Relaxed surfaces of ScMnGaS4 (Pnma)

Miller indices refer to the conventional cell with roughly a = 12.7 Å, b = 7.5 Å, c = 6.1 Å. A slab's termination, or an adsorbate's site, needn't be the most stable one. Unless it was free, the lattice is the bulk crystal's, which may come from another functional.

A (100) slab (4 Ga, 4 Mn, 16 S and 4 Sc atoms), relaxed in r2SCAN:
28
Lattice="6.0792 0 0 0 7.4448 0 0 0 27.2659" pbc="T T F"
S 4.638 0.114 8.236
S 4.638 3.609 8.236
Mn 3.708 5.584 8.97
Ga 3.599 1.861 9.225
S 1.375 1.861 9.256
S 1.42 5.584 9.545
Sc 6.065 0.097 10.369
Sc 6.065 3.626 10.369
S 4.517 1.861 11.382
S 4.603 5.584 11.45
Ga 2.351 5.584 11.723
S 1.365 3.775 12.627
S 1.365 7.392 12.627
Mn 2.931 1.861 13.372
Mn 5.971 5.584 13.894
S 4.405 0.053 14.636
S 4.405 3.669 14.636
Ga 5.391 1.861 15.542
S 1.564 1.861 15.813
S 1.478 5.584 15.882
Sc 3.026 3.819 16.895
Sc 3.026 7.348 16.895
S 4.46 1.861 17.719
Ga 0.56 5.584 18.039
S 4.415 5.584 18.007
Mn 0.668 1.861 18.295
S 1.598 3.836 19.028
S 1.598 7.331 19.028
